Relaxed surfaces of SiReAlAu2 (P4/nmm)

Miller indices refer to the conventional cell with roughly a = 3.1 Å, c = 15.6 Å. A slab's termination, or an adsorbate's site, needn't be the most stable one. Unless it was free, the lattice is the bulk crystal's, which may come from another functional.

A (001) slab (2 Al, 4 Au, 2 Re and 2 Si atoms), relaxed in r2SCAN:
10
Lattice="3.1391 0 0 0 3.1391 0 0 0 27.9974" pbc="T T F"
Au 0.785 0.785 7.365
Au 2.354 2.354 9.172
Al 0.785 0.785 10.637
Re 2.354 2.354 12.159
Si 0.785 0.785 13.309
Si 2.354 2.354 14.688
Re 0.785 0.785 15.838
Al 2.354 2.354 17.36
Au 0.785 0.785 18.826
Au 2.354 2.354 20.632

A (001) slab with CO2H added as an adsorbate (8 Al, 16 Au, 1 C, 1 H, 2 O, 8 Re and 8 Si atoms), relaxed in r2SCAN with the first 20 atoms held:
44
Lattice="6.2782 0 0 0 6.2782 0 0 0 27.9974" pbc="T T F"
Au 0.785 0.785 6.115
Au 3.924 0.785 6.115
Au 0.785 3.924 6.115
Au 3.924 3.924 6.115
Au 2.354 2.354 7.922
Au 5.493 2.354 7.922
Au 2.354 5.493 7.922
Au 5.493 5.493 7.922
Al 0.785 0.785 9.387
Al 3.924 0.785 9.387
Al 0.785 3.924 9.387
Al 3.924 3.924 9.387
Re 2.354 2.354 10.909
Re 5.493 2.354 10.909
Re 2.354 5.493 10.909
Re 5.493 5.493 10.909
Si 0.785 0.785 12.059
Si 3.924 0.785 12.059
Si 0.785 3.924 12.059
Si 3.924 3.924 12.059
Si 2.354 2.355 13.439
Si 5.493 2.36 13.441
Si 2.354 5.495 13.439
Si 5.493 5.489 13.44
Re 0.779 0.784 14.583
Re 3.93 0.784 14.583
Re 0.786 3.927 14.59
Re 3.923 3.927 14.59
Al 2.354 2.323 16.103
Al 5.493 2.377 16.125
Al 2.354 5.525 16.114
Al 5.493 5.478 16.131
Au 0.787 0.806 17.606
Au 3.921 0.806 17.606
Au 0.878 3.897 17.567
Au 3.831 3.897 17.567
Au 5.493 5.418 19.302
Au 5.493 2.433 19.356
Au 2.354 5.432 19.433
Au 2.354 2.529 19.675
C 2.354 1.464 21.44
O 2.354 0.237 21.502
H 2.354 3.062 22.434
O 2.354 2.112 22.611

A (001) slab with CO2H added as an adsorbate (8 Al, 16 Au, 1 C, 1 H, 2 O, 8 Re and 8 Si atoms), relaxed in r2SCAN with the first 20 atoms held:
44
Lattice="6.2782 0 0 0 6.2782 0 0 0 27.9974" pbc="T T F"
Au 0.785 0.785 6.115
Au 3.924 0.785 6.115
Au 0.785 3.924 6.115
Au 3.924 3.924 6.115
Au 2.354 2.354 7.922
Au 5.493 2.354 7.922
Au 2.354 5.493 7.922
Au 5.493 5.493 7.922
Al 0.785 0.785 9.387
Al 3.924 0.785 9.387
Al 0.785 3.924 9.387
Al 3.924 3.924 9.387
Re 2.354 2.354 10.909
Re 5.493 2.354 10.909
Re 2.354 5.493 10.909
Re 5.493 5.493 10.909
Si 0.785 0.785 12.059
Si 3.924 0.785 12.059
Si 0.785 3.924 12.059
Si 3.924 3.924 12.059
Si 2.356 2.354 13.441
Si 5.492 2.354 13.441
Si 2.353 5.493 13.443
Si 5.495 5.493 13.443
Re 0.785 0.787 14.589
Re 3.924 0.782 14.584
Re 0.785 3.921 14.59
Re 3.924 3.926 14.584
Al 2.374 2.353 16.114
Al 5.474 2.353 16.114
Al 2.334 5.492 16.128
Al 5.514 5.492 16.128
Au 3.924 0.793 17.569
Au 0.785 0.868 17.569
Au 0.785 3.833 17.57
Au 3.924 3.915 17.568
Au 2.303 5.491 19.311
Au 5.544 5.491 19.311
Au 2.368 2.358 19.464
Au 5.48 2.358 19.464
O 2.786 2.311 21.636
O 5.061 2.311 21.636
C 3.924 2.301 22.166
H 3.924 2.281 23.269
